Crystal record: Au2In2B (Immm)

This crystal was modelled from Ir2In2B (Immm; itself a constructed crystal) by replacing Ir by Au.

How was it computed?
The geometry is from r2SCAN (our DFT code, 500 eV cutoff) under symmetry constraints. Values from the hybrid HSE06 (our DFT code), PBEsol (our DFT code) and the machine-learned potential PET-MAD-S 1.6 follow a separate relaxation.

Computing times, on virtual CPUs of a shared AMD EPYC server
Method | k-points | One run
r2SCAN (our DFT code) | 12×12×12 | 1.9 min on 1 CPU
r2SCAN (VASP) | 12×12×12 | not given
PBEsol (our DFT code) | 12×12×12 | 64 s on 1 CPU
OFR2 (VASP) | 12×12×12 | not given
r2SCAN+SOC (our DFT code) | 12×12×12 | 2 min on 2 CPUs
HSE06 (our DFT code) | 10×10×10 | 40 s on 12 CPUs
PET-MAD-S 1.6 | n/a | under 1 s on 1 CPU
One run is the wall time to compute the 5-atom cell from scratch, at fixed geometry with those k-points, plus any analysis of its bands, orbitals and charges, which differs between methods.

The cell's proportions changed by 45% as it relaxed. A machine-learned potential finds that this structure, once disturbed, distorts and gains at least 70 meV per atom. HSE06 tends to make a metal's bands too wide and its moments too large, so a GGA is often nearer to measurement. The density of states is a broadened average over interpolated bands, and can be 20% or more from the value at the Fermi level itself.

What does the calculation predict?
Property | r2SCAN | HSE06 | PBEsol | PET-MAD-S 1.6
Formation energy (eV/atom) | 0.310 | 0.354 | 0.295 | 0.318
Volume per atom (Å³) | 19.40 | 19.35 | 18.71 | 19.74
Bulk modulus (GPa) | n/a | n/a | 65 | n/a
Density of states at E_F (states/eV per atom) | 0.28 | 0.27 | 0.30 | n/a
Highest phonon at Γ (cm⁻¹) | n/a | n/a | 522 | 524

It has no band gap in r2SCAN. It has none in HSE06 either.

What is known of its stability?
At 0 K, PBEsol finds it unstable, with imaginary vibration at the zone centre (down to 223i cm⁻¹). In r2SCAN it is unstable against its elements.

Where are the atoms?
The crystal is orthorhombic (Immm). Its primitive cell in POSCAR format:
Au2In2B
1.0
-1.4833 3.6664 4.4602
1.4833 -3.6664 4.4602
1.4833 3.6664 -4.4602
B In Au
1 2 2
Direct
0 0.5 0.5
0.3075 0.3075 0
0.6925 0.6925 0
0.2164 0 0.2164
0.7836 0 0.7836